Relaxed point defects in SnIrO4 (P21/c)

Each is one defect in a periodic cell, named by the atoms that it adds and removes. Nearby atoms may have rearranged, and its site needn't be the most stable one. Unless it was free, the lattice is the bulk crystal's, which may come from another functional.

One O vacancy (Ir16O63Sn16), relaxed in r2SCAN:
95
Lattice="3.8957 0 -10.4907 -3.6889 9.2657 -5.2397 3.6889 9.2657 5.2397" pbc="T T T"
Sn 0.207 9.347 -15.574
Ir 1.952 9.308 -13.172
O 0.882 7.894 -12.295
O 0.947 12.504 -12.282
O 2.154 10.197 -11.365
O 2.193 5.56 -11.328
O 2.203 14.828 -11.319
Ir 1.076 6.954 -10.499
Ir 1.079 11.579 -10.495
O 2.772 3.107 -9.742
O 2.735 7.782 -9.726
O -0.042 8.34 -9.654
O 2.741 12.403 -9.724
O 2.74 17.049 -9.692
O 1.234 6.018 -8.71
O 1.225 10.655 -8.706
O 4.085 5.467 -8.647
O -1.556 10.091 -8.631
O 4.082 10.084 -8.649
O 4.074 14.716 -8.641
Sn 2.994 2.235 -7.908
Ir 0.118 4.618 -7.871
Sn 2.927 6.955 -7.874
Ir 0.107 9.263 -7.864
Sn 2.924 11.581 -7.872
Sn 2.904 16.191 -7.859
Ir 5.753 9.266 -7.849
O 1.795 3.758 -7.127
O 1.775 8.446 -7.097
O 1.763 13.077 -7.09
O -0.991 7.861 -7.036
O 4.633 7.875 -7.031
O -1.016 12.508 -7.041
O 4.623 12.506 -7.038
O 0.268 5.536 -6.084
O 0.247 10.194 -6.079
O 5.876 10.196 -6.074
O 0.241 14.825 -6.072
O 3.116 1.477 -6.024
O 3.117 6.117 -6.03
O 3.103 10.764 -6.018
O 3.101 15.384 -6.011
Sn 1.967 4.606 -5.271
Ir -0.852 6.93 -5.254
Ir -0.868 11.594 -5.251
Ir 4.772 11.58 -5.253
Ir 4.771 6.954 -5.249
Sn 1.949 9.269 -5.247
Sn 1.942 13.904 -5.23
O 0.799 3.13 -4.479
O 0.799 7.77 -4.485
O -1.986 8.322 -4.456
O 0.797 12.406 -4.47
O 0.783 17.049 -4.455
O 3.654 3.706 -4.411
O 3.644 8.337 -4.413
O 3.651 12.97 -4.417
O -0.724 6.017 -3.462
O 4.903 6.024 -3.459
O 4.933 10.628 -3.478
O -0.763 10.674 -3.482
O 2.127 5.457 -3.412
O 2.124 10.087 -3.396
O 2.136 14.738 -3.381
Sn 0.968 2.311 -2.621
Ir -1.843 4.631 -2.623
Ir 3.785 4.633 -2.626
Sn 0.969 6.958 -2.629
Ir 3.792 9.26 -2.622
Sn 0.965 11.572 -2.627
Sn 0.959 16.247 -2.592
O -0.18 3.811 -1.851
O 5.461 8.45 -1.856
O -0.201 8.455 -1.873
O -0.185 13.07 -1.853
O 2.674 7.877 -1.787
O 2.682 12.496 -1.8
O 1.161 1.508 -0.752
O 1.158 6.132 -0.778
O 3.933 10.185 -0.837
O 1.147 10.761 -0.775
O 1.179 15.364 -0.777
Sn 0.003 4.643 -0.004
Ir 2.816 6.956 0.002
Sn -0.014 9.265 -0.022
Sn 5.632 9.261 0.001
Ir 2.82 11.578 -0.007
Sn 0.004 13.894 -0.001
O 1.7 3.717 0.827
O 1.7 8.344 0.84
O 1.701 12.967 0.831
O 2.962 6.039 1.796
O 2.968 10.655 1.791
Ir 1.848 4.64 2.619
O 3.517 8.478 3.476
